Relaxed structures: Pnma NdRhO3(100) on C2/c BiVO4(010)

2 cells of NdRhO3(100) on 3 of BiVO4(010), with [001] along [101]; the film is strained by −1.3% and −4.2% in the plane and +3.4% along its normal. The learned potential PET-MAD placed the film on the substrate, for up to three pairs of terminations. DFT then relaxed up to 6 Å on each side of the interface, with the rest of the substrate held and the rest of the film rigid, and the same atoms of each slab alone.

The interface (24 Bi, 32 Nd, 192 O, 32 Rh and 24 V atoms), relaxed in r2SCAN+rVV10:
304
Lattice="0.0016 5.1177 0 -15.3312 0 0 0 0 60.48" pbc="T T F"
O -12.925 1.825 6.849
O -7.815 1.825 6.849
O -2.704 1.825 6.849
O -15.208 3.327 6.878
O -10.098 3.327 6.878
O -4.987 3.327 6.878
V -14.056 2.559 7.804
V -8.946 2.559 7.804
V -3.836 2.559 7.804
Bi -11.488 5.098 7.836
Bi -6.378 5.098 7.836
Bi -1.267 5.098 7.836
O -14.88 1.229 8.69
O -9.769 1.229 8.69
O -4.659 1.229 8.69
O -13.221 3.873 8.702
O -8.11 3.873 8.702
O -3 3.873 8.702
O -12.256 1.259 9.647
O -7.146 1.259 9.647
O -2.035 1.259 9.647
O -10.739 3.86 9.648
O -5.629 3.86 9.648
O -0.518 3.86 9.648
V -11.501 2.558 10.546
V -6.391 2.558 10.546
V -1.28 2.558 10.546
Bi -14.051 0.001 10.55
Bi -8.941 0.001 10.55
Bi -3.83 0.001 10.55
O -10.263 1.871 11.487
O -5.153 1.871 11.487
O -0.042 1.871 11.487
O -12.734 3.245 11.492
O -7.624 3.245 11.492
O -2.513 3.245 11.492
O -12.775 0.724 12.579
O -7.665 0.724 12.579
O -2.555 0.724 12.579
O -10.22 4.394 12.579
O -5.109 4.394 12.579
O 0.001 4.394 12.579
V -11.498 0 13.495
V -6.388 0 13.495
V -1.278 0 13.495
Bi -14.053 2.559 13.5
Bi -8.942 2.559 13.5
Bi -3.832 2.559 13.5
O -10.785 1.271 14.416
O -5.675 1.271 14.416
O -0.565 1.271 14.416
O -12.21 3.847 14.416
O -7.099 3.847 14.416
O -1.989 3.847 14.416
O -13.34 1.271 15.484
O -8.23 1.271 15.484
O -3.12 1.271 15.484
O -14.765 3.847 15.484
O -9.655 3.847 15.484
O -4.544 3.847 15.484
V -14.054 0 16.406
V -8.943 0 16.406
V -3.833 0 16.406
Bi -11.498 2.559 16.401
Bi -6.387 2.559 16.401
Bi -1.277 2.559 16.401
O -10.22 0.724 17.322
O -5.11 0.724 17.322
O 0.001 0.724 17.322
O -12.775 4.394 17.322
O -7.665 4.394 17.322
O -2.554 4.394 17.322
O -12.776 1.835 18.361
O -7.665 1.835 18.361
O -2.555 1.835 18.361
O -10.219 3.282 18.361
O -5.109 3.282 18.361
O 0.001 3.282 18.361
Bi -11.498 0 19.282
Bi -6.388 0 19.282
Bi -1.278 0 19.282
V -14.053 2.559 19.277
V -8.942 2.559 19.277
V -3.832 2.559 19.277
O -14.766 1.288 20.199
O -9.655 1.288 20.199
O -4.545 1.288 20.199
O -13.34 3.83 20.199
O -8.229 3.83 20.199
O -3.119 3.83 20.199
O -12.211 1.288 21.266
O -7.1 1.288 21.266
O -1.99 1.288 21.266
O -10.784 3.829 21.266
O -5.674 3.829 21.266
O -0.564 3.829 21.266
Bi -14.054 0 22.183
Bi -8.943 0 22.183
Bi -3.833 0 22.183
V -11.498 2.559 22.188
V -6.387 2.559 22.188
V -1.277 2.559 22.188
O -10.22 1.835 23.104
O -5.11 1.835 23.104
O 0 1.835 23.104
O -12.775 3.282 23.104
O -7.664 3.282 23.104
O -2.554 3.282 23.104
O -10.22 4.336 23.977
O -2.561 0.798 24.127
O -0.065 4.378 24.105
O -12.852 0.687 24.214
O -7.786 0.712 24.24
O -5.149 4.489 24.229
Bi -9.018 2.498 24.896
V -11.464 5.066 24.966
V -1.274 5.113 25.041
Bi -3.663 2.503 25.088
V -6.437 5.107 25.132
Bi -14.095 2.481 25.238
O -10.652 1.143 25.847
O -2.08 3.853 25.898
O -0.529 1.23 25.954
O -11.921 3.788 25.974
O -5.86 1.219 26.138
O -7.052 3.812 26.1
O -3.23 1.28 26.954
O -13.267 1.364 27.06
O -14.697 3.964 27.128
O -8.534 1.536 27.425
O -4.582 3.914 27.802
Bi -6.558 2.57 27.896
O -9.117 4 27.853
V -13.8 0.014 27.957
V -3.369 0.006 28.07
Bi -10.964 2.744 28.064
O -1.774 4.644 28.423
O -12.371 4.324 28.564
V -8.773 0.352 28.652
Bi -1.242 2.521 28.717
O -7.216 0.463 29.492
O -14.434 0.567 29.458
O -10.232 0.713 29.472
O -3.911 0.751 29.537
O -15.079 3.15 30.171
O -7.277 3.088 30.155
O -2.886 3.131 30.171
O -10.636 3.159 30.228
Nd -5.173 4.212 30.73
O -1.357 1.079 30.813
Nd -12.831 4.154 30.866
Rh -14.785 1.501 31.272
Rh -10.782 1.482 31.326
Rh -7.083 1.481 31.333
Rh -3.239 1.541 31.304
O -12.806 1.946 31.451
O -5.148 2.078 31.543
O -8.938 0.999 31.671
Nd -8.932 3.819 31.79
Nd -1.345 4.023 31.769
O -3.651 4.906 32.432
O -14.372 4.928 32.455
O -11.276 4.904 32.464
O -6.637 4.881 32.459
O -15.14 2.36 33.081
O -2.797 2.362 33.105
O -10.615 2.335 33.17
O -7.356 2.343 33.163
Nd -12.827 1.288 33.769
Nd -5.132 1.278 33.782
O -1.32 4.603 34.04
O -8.969 4.467 34.066
Rh -14.736 4.021 34.27
Rh -10.92 4.011 34.292
Rh -7.018 3.996 34.293
Rh -3.235 4.022 34.273
O -5.121 3.446 34.548
O -12.831 3.465 34.517
Nd -8.979 1.568 34.73
Nd -1.311 1.655 34.779
O -14.346 0.56 35.449
O -11.297 0.565 35.458
O -6.669 0.559 35.458
O -3.619 0.567 35.455
O -15.07 3.099 36.099
O -10.534 3.139 36.107
O -7.404 3.099 36.099
O -2.869 3.139 36.107
Nd -12.821 4.183 36.795
Nd -5.156 4.183 36.795
O -8.99 0.933 37.013
O -1.325 0.933 37.013
Rh -14.727 1.456 37.279
Rh -10.895 1.455 37.278
Rh -7.061 1.456 37.279
Rh -3.229 1.455 37.278
O -12.796 1.979 37.549
O -5.13 1.979 37.549
Nd -8.97 3.845 37.761
Nd -1.304 3.845 37.761
O -11.25 4.885 38.447
O -3.584 4.885 38.447
O -14.377 4.931 38.463
O -6.712 4.931 38.463
O -15.085 2.329 39.12
O -7.419 2.329 39.12
O -10.549 2.37 39.108
O -2.884 2.37 39.108
Nd -12.801 1.284 39.808
Nd -5.135 1.284 39.808
O -8.963 4.535 40.02
O -1.297 4.535 40.02
Rh -14.726 4.013 40.289
Rh -10.893 4.011 40.291
Rh -7.06 4.013 40.289
Rh -3.227 4.011 40.291
O -12.822 3.49 40.558
O -5.157 3.49 40.558
Nd -8.986 1.619 40.772
Nd -1.32 1.619 40.772
O -11.241 0.539 41.472
O -3.575 0.539 41.472
O -14.371 0.584 41.462
O -6.705 0.584 41.462
O -15.07 3.099 42.122
O -10.534 3.139 42.13
O -7.404 3.099 42.122
O -2.869 3.139 42.13
Nd -12.821 4.183 42.817
Nd -5.156 4.183 42.817
O -8.99 0.933 43.036
O -1.325 0.933 43.036
Rh -14.727 1.456 43.301
Rh -10.895 1.455 43.301
Rh -7.061 1.456 43.301
Rh -3.229 1.455 43.301
O -12.796 1.979 43.572
O -5.13 1.979 43.572
Nd -8.97 3.845 43.783
Nd -1.304 3.845 43.783
O -14.377 4.931 44.486
O -11.25 4.885 44.47
O -6.712 4.931 44.486
O -3.584 4.885 44.47
O -15.085 2.329 45.143
O -7.419 2.329 45.143
O -10.549 2.37 45.13
O -2.884 2.37 45.13
Nd -12.801 1.284 45.831
Nd -5.135 1.284 45.831
O -8.963 4.535 46.043
O -1.297 4.535 46.043
Rh -14.726 4.013 46.312
Rh -10.893 4.011 46.314
Rh -7.06 4.013 46.312
Rh -3.227 4.011 46.314
O -12.822 3.49 46.58
O -5.157 3.49 46.58
Nd -8.986 1.619 46.795
Nd -1.32 1.619 46.795
O -11.241 0.539 47.495
O -3.575 0.539 47.495
O -14.371 0.584 47.484
O -6.705 0.584 47.484
O -15.07 3.099 48.145
O -7.404 3.099 48.145
O -10.534 3.139 48.152
O -2.869 3.139 48.152
Nd -12.805 4.152 48.864
Nd -5.14 4.152 48.864
O -8.968 0.954 49.096
O -1.303 0.954 49.096
Rh -14.709 1.462 49.388
Rh -10.894 1.466 49.39
Rh -7.043 1.462 49.388
Rh -3.228 1.466 49.39
O -12.801 1.966 49.756
O -5.135 1.966 49.756
Nd -8.967 3.833 49.837
Nd -1.302 3.833 49.837
O -14.405 4.888 50.461
O -11.201 4.892 50.459
O -6.739 4.888 50.461
O -3.536 4.892 50.459
O -15.068 2.376 51.214
O -10.537 2.377 51.214
O -7.403 2.376 51.214
O -2.871 2.377 51.214
Nd -12.805 1.398 52.164
Nd -5.139 1.398 52.164
O -8.971 4.6 52.154
O -1.305 4.6 52.154
Rh -14.652 4.196 52.316
Rh -10.952 4.193 52.316
Rh -6.987 4.196 52.316
Rh -3.286 4.193 52.316
O -12.802 3.705 52.697
O -5.137 3.705 52.697
Nd -8.973 1.645 52.956
Nd -1.307 1.645 52.956
O -14.613 0.601 53.518
O -10.997 0.599 53.518
O -6.947 0.601 53.518
O -3.332 0.599 53.518

The strained slab of Pnma NdRhO3(100) alone (32 Nd, 96 O and 32 Rh atoms), relaxed in r2SCAN+rVV10:
160
Lattice="0.0016 5.1177 0 -15.3312 0 0 0 0 38.4" pbc="T T F"
O -14.867 3.261 7.629
O -10.774 3.262 7.629
O -7.201 3.261 7.629
O -3.108 3.262 7.629
Nd -12.82 4.264 8.178
Nd -5.154 4.264 8.178
O -8.988 1.151 8.402
O -1.323 1.151 8.402
Rh -14.793 1.684 8.762
Rh -10.848 1.687 8.765
Rh -7.127 1.685 8.762
Rh -3.183 1.687 8.765
O -12.821 2.168 8.998
O -5.155 2.168 8.998
Nd -8.987 4.028 8.964
Nd -1.322 4.028 8.964
O -14.342 4.976 9.868
O -11.298 4.979 9.868
O -6.677 4.976 9.868
O -3.632 4.979 9.868
O -15.074 2.342 10.603
O -10.57 2.345 10.608
O -7.408 2.342 10.604
O -2.905 2.346 10.607
Nd -12.822 1.303 11.214
Nd -5.157 1.303 11.215
O -8.984 4.574 11.31
O -1.319 4.575 11.31
Rh -14.733 4.037 11.649
Rh -7.068 4.037 11.649
Rh -10.902 4.046 11.653
Rh -3.236 4.046 11.653
O -12.817 3.503 11.942
O -5.151 3.503 11.942
Nd -8.989 1.611 12.187
Nd -1.324 1.611 12.187
O -14.366 0.566 12.867
O -11.282 0.574 12.869
O -6.7 0.566 12.867
O -3.616 0.574 12.869
O -15.078 3.115 13.506
O -7.412 3.115 13.506
O -10.543 3.155 13.514
O -2.877 3.155 13.514
Nd -12.829 4.199 14.202
Nd -5.164 4.199 14.202
O -8.999 0.948 14.42
O -1.333 0.948 14.42
Rh -14.735 1.472 14.686
Rh -10.903 1.471 14.685
Rh -7.07 1.472 14.686
Rh -3.238 1.471 14.685
O -12.804 1.995 14.956
O -5.138 1.995 14.956
Nd -8.978 3.861 15.168
Nd -1.312 3.861 15.168
O -14.386 4.946 15.87
O -11.258 4.901 15.854
O -6.72 4.946 15.87
O -3.592 4.901 15.854
O -15.093 2.345 16.527
O -7.427 2.345 16.527
O -10.558 2.386 16.515
O -2.892 2.386 16.515
Nd -12.809 1.299 17.215
Nd -5.143 1.299 17.215
O -8.971 4.551 17.427
O -1.306 4.551 17.427
Rh -14.734 4.029 17.696
Rh -10.901 4.027 17.698
Rh -7.069 4.029 17.696
Rh -3.235 4.027 17.698
O -12.831 3.506 17.965
O -5.165 3.506 17.965
Nd -8.994 1.635 18.179
Nd -1.329 1.635 18.179
O -14.379 0.6 18.869
O -11.249 0.554 18.879
O -6.713 0.6 18.869
O -3.584 0.554 18.879
O -15.078 3.115 19.529
O -7.412 3.115 19.529
O -10.543 3.155 19.537
O -2.877 3.155 19.537
Nd -12.829 4.199 20.224
Nd -5.164 4.199 20.224
O -8.999 0.948 20.443
O -1.333 0.948 20.443
Rh -14.735 1.472 20.709
Rh -10.903 1.471 20.708
Rh -7.07 1.472 20.709
Rh -3.238 1.471 20.708
O -12.804 1.995 20.979
O -5.138 1.995 20.979
Nd -8.978 3.861 21.19
Nd -1.312 3.861 21.19
O -14.386 4.946 21.893
O -11.258 4.901 21.877
O -6.72 4.946 21.893
O -3.592 4.901 21.877
O -10.558 2.386 22.537
O -2.892 2.386 22.537
O -15.093 2.345 22.55
O -7.427 2.345 22.55
Nd -12.809 1.299 23.238
Nd -5.143 1.299 23.238
O -8.971 4.551 23.45
O -1.306 4.551 23.45
Rh -14.734 4.029 23.719
Rh -10.901 4.027 23.721
Rh -7.069 4.029 23.719
Rh -3.235 4.027 23.721
O -12.831 3.506 23.987
O -5.165 3.506 23.987
Nd -8.994 1.635 24.202
Nd -1.329 1.635 24.202
O -14.379 0.6 24.891
O -11.249 0.554 24.901
O -6.713 0.6 24.891
O -3.584 0.554 24.901
O -15.078 3.115 25.552
O -7.412 3.115 25.552
O -10.543 3.155 25.559
O -2.877 3.155 25.559
Nd -12.814 4.168 26.271
Nd -5.148 4.168 26.271
O -8.977 0.97 26.503
O -1.311 0.97 26.503
Rh -14.717 1.478 26.795
Rh -10.902 1.482 26.797
Rh -7.051 1.478 26.795
Rh -3.236 1.482 26.797
O -12.809 1.982 27.163
O -5.143 1.982 27.163
Nd -8.975 3.848 27.244
Nd -1.31 3.848 27.244
O -14.413 4.903 27.868
O -11.21 4.908 27.866
O -6.747 4.903 27.868
O -3.544 4.908 27.866
O -15.076 2.392 28.621
O -10.545 2.393 28.621
O -7.411 2.392 28.621
O -2.879 2.393 28.621
Nd -12.813 1.414 29.571
Nd -5.147 1.414 29.571
O -8.979 4.616 29.561
O -1.313 4.616 29.561
Rh -14.661 4.212 29.723
Rh -10.96 4.209 29.723
Rh -6.995 4.212 29.723
Rh -3.295 4.209 29.723
O -12.81 3.721 30.104
O -5.145 3.721 30.104
Nd -8.981 1.661 30.363
Nd -1.315 1.661 30.363
O -14.621 0.617 30.925
O -11.006 0.615 30.925
O -6.955 0.617 30.925
O -3.34 0.615 30.925

The interface (24 Bi, 32 Nd, 192 O, 32 Rh and 24 V atoms), relaxed in r2SCAN+rVV10:
304
Lattice="0.0016 5.1177 0 -15.3312 0 0 0 0 60.48" pbc="T T F"
O -12.925 1.825 6.822
O -7.815 1.825 6.822
O -2.704 1.825 6.822
O -15.208 3.327 6.852
O -10.098 3.327 6.852
O -4.987 3.327 6.852
V -14.056 2.559 7.778
V -8.946 2.559 7.778
V -3.836 2.559 7.778
Bi -11.488 5.098 7.809
Bi -6.378 5.098 7.809
Bi -1.267 5.098 7.809
O -14.88 1.229 8.664
O -9.769 1.229 8.664
O -4.659 1.229 8.664
O -13.221 3.873 8.675
O -8.11 3.873 8.675
O -3 3.873 8.675
O -12.256 1.259 9.62
O -7.146 1.259 9.62
O -2.035 1.259 9.62
O -10.739 3.86 9.621
O -5.629 3.86 9.621
O -0.518 3.86 9.621
Bi -14.051 0.001 10.524
Bi -8.941 0.001 10.524
Bi -3.83 0.001 10.524
V -11.501 2.558 10.52
V -6.391 2.558 10.52
V -1.28 2.558 10.52
O -10.263 1.871 11.46
O -5.153 1.871 11.46
O -0.042 1.871 11.46
O -12.734 3.245 11.465
O -7.624 3.245 11.465
O -2.513 3.245 11.465
O -12.775 0.724 12.552
O -7.665 0.724 12.552
O -2.555 0.724 12.552
O -10.22 4.394 12.552
O -5.109 4.394 12.552
O 0.001 4.394 12.552
V -11.498 0 13.468
V -6.388 0 13.468
V -1.278 0 13.468
Bi -14.053 2.559 13.473
Bi -8.942 2.559 13.473
Bi -3.832 2.559 13.473
O -10.785 1.271 14.39
O -5.675 1.271 14.39
O -0.565 1.271 14.39
O -12.21 3.847 14.39
O -7.099 3.847 14.39
O -1.989 3.847 14.39
O -13.34 1.271 15.458
O -8.23 1.271 15.458
O -3.12 1.271 15.458
O -14.765 3.847 15.458
O -9.655 3.847 15.458
O -4.544 3.847 15.458
V -14.054 0 16.379
V -8.943 0 16.379
V -3.833 0 16.379
Bi -11.498 2.559 16.374
Bi -6.387 2.559 16.374
Bi -1.277 2.559 16.374
O -10.22 0.724 17.295
O -5.11 0.724 17.295
O 0.001 0.724 17.295
O -12.775 4.394 17.295
O -7.665 4.394 17.295
O -2.554 4.394 17.295
O -12.776 1.835 18.334
O -7.665 1.835 18.334
O -2.555 1.835 18.334
O -10.219 3.282 18.334
O -5.109 3.282 18.334
O 0.001 3.282 18.334
Bi -11.498 0 19.255
Bi -6.388 0 19.255
Bi -1.278 0 19.255
V -14.053 2.559 19.25
V -8.942 2.559 19.25
V -3.832 2.559 19.25
O -14.766 1.288 20.172
O -9.655 1.288 20.172
O -4.545 1.288 20.172
O -13.34 3.83 20.172
O -8.229 3.83 20.172
O -3.119 3.83 20.172
O -12.211 1.288 21.24
O -7.1 1.288 21.24
O -1.99 1.288 21.24
O -10.784 3.829 21.24
O -5.674 3.829 21.24
O -0.564 3.829 21.24
Bi -14.054 0 22.157
Bi -8.943 0 22.157
Bi -3.833 0 22.157
V -11.498 2.559 22.162
V -6.387 2.559 22.162
V -1.277 2.559 22.162
O -10.22 1.835 23.078
O -5.11 1.835 23.078
O 0 1.835 23.078
O -12.775 3.282 23.078
O -7.664 3.282 23.078
O -2.554 3.282 23.078
O -10.22 4.336 23.95
O -2.56 0.798 24.1
O -0.066 4.377 24.078
O -12.852 0.688 24.188
O -7.787 0.712 24.213
O -5.148 4.489 24.2
Bi -9.017 2.498 24.869
V -11.462 5.066 24.939
V -1.273 5.114 25.015
Bi -3.663 2.504 25.059
V -6.435 5.109 25.104
Bi -14.093 2.48 25.212
O -10.648 1.143 25.82
O -0.528 1.231 25.927
O -11.919 3.789 25.948
O -2.08 3.855 25.873
O -5.858 1.223 26.106
O -7.048 3.816 26.076
O -3.232 1.283 26.927
O -13.265 1.364 27.031
O -14.694 3.964 27.108
O -8.533 1.54 27.4
O -4.583 3.922 27.796
O -9.11 4.005 27.83
V -13.795 0.017 27.933
Bi -6.552 2.574 27.873
V -3.364 0.013 28.047
Bi -10.956 2.749 28.041
O -1.768 4.652 28.396
O -12.364 4.328 28.539
V -8.767 0.358 28.628
Bi -1.233 2.53 28.692
O -14.425 0.575 29.434
O -10.226 0.719 29.448
O -7.209 0.474 29.467
O -3.899 0.763 29.514
O -7.266 3.098 30.128
O -2.874 3.14 30.148
O -15.069 3.159 30.145
O -10.625 3.166 30.203
Nd -5.163 4.222 30.702
O -1.347 1.087 30.789
Nd -12.822 4.162 30.842
Rh -14.775 1.511 31.247
Rh -10.772 1.489 31.301
Rh -7.073 1.492 31.308
Rh -3.228 1.55 31.28
O -12.795 1.954 31.426
O -5.137 2.088 31.519
O -8.927 1.008 31.644
Nd -1.333 4.032 31.745
Nd -8.92 3.828 31.766
O -14.361 4.94 32.429
O -11.265 4.91 32.439
O -6.626 4.893 32.432
O -3.639 4.914 32.408
O -10.604 2.34 33.143
O -15.127 2.373 33.058
O -7.346 2.357 33.139
O -2.785 2.368 33.079
Nd -12.815 1.297 33.743
Nd -5.12 1.288 33.757
O -8.965 4.477 34.041
O -1.316 4.613 34.016
Rh -14.73 4.039 34.249
Rh -3.229 4.023 34.245
Rh -10.914 4.012 34.264
Rh -7.012 4.015 34.271
O -12.827 3.474 34.493
O -5.118 3.457 34.523
Nd -8.966 1.578 34.706
Nd -1.295 1.665 34.754
O -14.331 0.578 35.426
O -11.282 0.567 35.432
O -6.654 0.576 35.435
O -3.604 0.569 35.428
O -15.078 3.149 36.082
O -10.543 3.109 36.074
O -7.412 3.149 36.082
O -2.877 3.109 36.074
Nd -12.791 4.193 36.77
Nd -5.125 4.193 36.77
O -8.958 0.943 36.989
O -1.292 0.943 36.989
Rh -14.718 1.465 37.254
Rh -10.886 1.466 37.254
Rh -7.053 1.465 37.254
Rh -3.221 1.466 37.254
O -12.818 1.989 37.524
O -5.152 1.989 37.524
Nd -8.977 3.855 37.736
Nd -1.311 3.855 37.736
O -14.362 4.895 38.422
O -11.234 4.941 38.438
O -6.696 4.895 38.422
O -3.568 4.941 38.438
O -10.528 2.339 39.096
O -2.863 2.339 39.096
O -15.064 2.38 39.083
O -7.398 2.38 39.083
Nd -12.813 1.294 39.783
Nd -5.147 1.294 39.783
O -8.983 4.545 39.995
O -1.317 4.545 39.995
Rh -14.719 4.021 40.266
Rh -10.886 4.023 40.264
Rh -7.054 4.021 40.266
Rh -3.22 4.023 40.264
O -12.79 3.5 40.533
O -5.124 3.5 40.533
Nd -8.962 1.629 40.747
Nd -1.296 1.629 40.747
O -14.373 0.549 41.447
O -6.708 0.549 41.447
O -11.243 0.594 41.437
O -3.578 0.594 41.437
O -15.078 3.149 42.105
O -10.543 3.109 42.097
O -7.412 3.149 42.105
O -2.877 3.109 42.097
Nd -12.791 4.193 42.792
Nd -5.125 4.193 42.792
O -8.958 0.943 43.011
O -1.292 0.943 43.011
Rh -14.718 1.465 43.276
Rh -10.886 1.466 43.277
Rh -7.053 1.465 43.276
Rh -3.221 1.466 43.277
O -12.818 1.989 43.547
O -5.152 1.989 43.547
Nd -8.977 3.855 43.759
Nd -1.311 3.855 43.759
O -14.362 4.895 44.445
O -6.696 4.895 44.445
O -11.234 4.941 44.461
O -3.568 4.941 44.461
O -10.528 2.339 45.118
O -2.863 2.339 45.118
O -15.064 2.38 45.106
O -7.398 2.38 45.106
Nd -12.813 1.294 45.806
Nd -5.147 1.294 45.806
O -8.983 4.545 46.018
O -1.317 4.545 46.018
Rh -14.719 4.021 46.289
Rh -10.886 4.023 46.287
Rh -7.054 4.021 46.289
Rh -3.22 4.023 46.287
O -12.79 3.5 46.556
O -5.124 3.5 46.556
Nd -8.962 1.629 46.77
Nd -1.296 1.629 46.77
O -14.373 0.549 47.47
O -6.708 0.549 47.47
O -11.243 0.594 47.46
O -3.578 0.594 47.46
O -15.078 3.149 48.127
O -10.543 3.109 48.12
O -7.412 3.149 48.127
O -2.877 3.109 48.12
Nd -12.813 4.17 48.865
Nd -5.147 4.17 48.865
O -8.978 0.955 49.057
O -1.312 0.955 49.057
Rh -14.709 1.456 49.326
Rh -7.043 1.456 49.326
Rh -10.911 1.471 49.363
Rh -3.245 1.471 49.363
O -12.819 1.972 49.76
O -5.153 1.972 49.76
Nd -8.984 3.87 49.809
Nd -1.319 3.87 49.809
O -11.17 4.886 50.449
O -3.505 4.886 50.449
O -14.32 4.944 50.531
O -6.655 4.944 50.531
O -15.281 2.286 51.044
O -7.616 2.286 51.044
O -10.577 2.334 51.208
O -2.912 2.334 51.208
Nd -12.802 1.298 52.183
Nd -5.136 1.298 52.183
Rh -14.556 3.691 52.221
Rh -6.891 3.691 52.221
Rh -10.881 4.118 52.295
Rh -3.215 4.118 52.295
O -8.853 4.35 52.301
O -1.188 4.35 52.301
O -12.744 3.806 52.723
O -5.079 3.806 52.723
Nd -9.017 1.525 52.922
Nd -1.352 1.525 52.922
O -11.029 0.535 53.52
O -3.363 0.535 53.52
O -14.571 2.161 53.545
O -6.905 2.161 53.545

The strained slab of Pnma NdRhO3(100) alone (32 Nd, 96 O and 32 Rh atoms), relaxed in r2SCAN+rVV10:
160
Lattice="0.0016 5.1177 0 -15.3312 0 0 0 0 38.4" pbc="T T F"
O -7.181 4.739 7.536
O -14.836 3.25 7.644
O -3.029 3.197 7.602
O -10.763 3.254 7.648
Nd -5.088 4.123 8.239
Nd -12.802 4.263 8.189
O -9.037 1.28 8.307
O -1.291 1.143 8.447
Rh -7.213 1.198 8.81
Rh -3.175 1.634 8.758
Rh -14.765 1.682 8.787
Rh -10.855 1.673 8.801
O -5.228 1.911 8.813
Nd -8.938 3.955 8.912
O -12.808 2.178 9.04
Nd -1.3 4.003 8.972
O -14.316 4.978 9.885
O -11.269 4.981 9.87
O -3.586 4.961 9.868
O -6.478 4.933 10.025
O -7.507 2.446 10.473
O -15.057 2.348 10.624
O -10.599 2.344 10.64
O -2.889 2.34 10.589
Nd -12.81 1.31 11.249
Nd -5.117 1.353 11.215
O -8.973 4.608 11.265
O -1.311 4.574 11.323
Rh -14.721 4.05 11.667
Rh -3.226 4.043 11.662
Rh -10.882 4.059 11.654
Rh -7.081 4.055 11.691
O -12.802 3.518 11.957
O -5.154 3.514 11.962
Nd -8.95 1.644 12.173
Nd -1.309 1.618 12.194
O -14.355 0.58 12.882
O -11.26 0.575 12.883
O -6.665 0.607 12.867
O -3.593 0.576 12.865
O -10.547 3.126 13.516
O -2.881 3.126 13.516
O -15.082 3.167 13.523
O -7.417 3.167 13.523
Nd -12.795 4.21 14.211
Nd -5.129 4.21 14.211
O -8.962 0.96 14.43
O -1.296 0.96 14.43
Rh -14.723 1.483 14.695
Rh -10.891 1.484 14.695
Rh -7.057 1.483 14.695
Rh -3.225 1.484 14.695
O -12.822 2.006 14.965
O -5.156 2.006 14.965
Nd -8.981 3.873 15.177
Nd -1.315 3.873 15.177
O -14.366 4.912 15.864
O -6.7 4.912 15.864
O -11.238 4.958 15.88
O -3.573 4.958 15.88
O -15.068 2.398 16.524
O -10.533 2.357 16.537
O -7.402 2.398 16.524
O -2.867 2.357 16.537
Nd -12.817 1.311 17.224
Nd -5.152 1.311 17.224
O -8.987 4.563 17.437
O -1.322 4.563 17.437
Rh -14.723 4.039 17.707
Rh -10.89 4.041 17.706
Rh -7.058 4.039 17.707
Rh -3.224 4.041 17.706
O -12.794 3.518 17.974
O -5.128 3.518 17.974
Nd -8.966 1.647 18.188
Nd -1.301 1.647 18.188
O -14.377 0.566 18.888
O -11.248 0.612 18.878
O -6.712 0.566 18.888
O -3.582 0.612 18.878
O -10.547 3.126 19.538
O -2.881 3.126 19.538
O -15.082 3.167 19.546
O -7.417 3.167 19.546
Nd -12.795 4.21 20.234
Nd -5.129 4.21 20.234
O -8.962 0.96 20.453
O -1.296 0.96 20.453
Rh -14.723 1.483 20.718
Rh -10.891 1.484 20.718
Rh -7.057 1.483 20.718
Rh -3.225 1.484 20.718
O -12.822 2.006 20.988
O -5.156 2.006 20.988
Nd -8.981 3.873 21.2
Nd -1.315 3.873 21.2
O -14.366 4.912 21.886
O -6.7 4.912 21.886
O -11.238 4.958 21.902
O -3.573 4.958 21.902
O -15.068 2.398 22.547
O -7.402 2.398 22.547
O -10.533 2.357 22.559
O -2.867 2.357 22.559
Nd -12.817 1.311 23.247
Nd -5.152 1.311 23.247
O -8.987 4.563 23.459
O -1.322 4.563 23.459
Rh -14.723 4.039 23.73
Rh -10.89 4.041 23.728
Rh -7.058 4.039 23.73
Rh -3.224 4.041 23.728
O -12.794 3.518 23.997
O -5.128 3.518 23.997
Nd -8.966 1.647 24.211
Nd -1.301 1.647 24.211
O -14.377 0.566 24.911
O -11.248 0.612 24.901
O -6.712 0.566 24.911
O -3.582 0.612 24.901
O -10.547 3.126 25.561
O -2.881 3.126 25.561
O -15.082 3.167 25.569
O -7.417 3.167 25.569
Nd -12.817 4.188 26.306
Nd -5.151 4.188 26.306
O -8.982 0.973 26.498
O -1.316 0.973 26.498
Rh -14.713 1.474 26.767
Rh -10.915 1.488 26.804
Rh -7.047 1.474 26.767
Rh -3.25 1.488 26.804
O -12.823 1.99 27.201
O -5.157 1.99 27.201
Nd -8.989 3.888 27.251
Nd -1.323 3.888 27.251
O -11.175 4.904 27.89
O -3.509 4.904 27.89
O -14.325 4.962 27.972
O -6.659 4.962 27.972
O -15.286 2.303 28.485
O -7.62 2.303 28.485
O -10.581 2.352 28.649
O -2.916 2.352 28.649
Nd -12.806 1.316 29.624
Nd -5.141 1.316 29.624
Rh -14.561 3.708 29.663
Rh -6.895 3.708 29.663
Rh -10.885 4.136 29.736
Rh -3.219 4.136 29.736
O -8.857 4.368 29.742
O -1.192 4.368 29.742
O -12.748 3.824 30.165
O -5.083 3.824 30.165
Nd -9.022 1.543 30.363
Nd -1.356 1.543 30.363
O -11.033 0.553 30.962
O -3.367 0.553 30.962
O -14.575 2.179 30.986
O -6.909 2.179 30.986
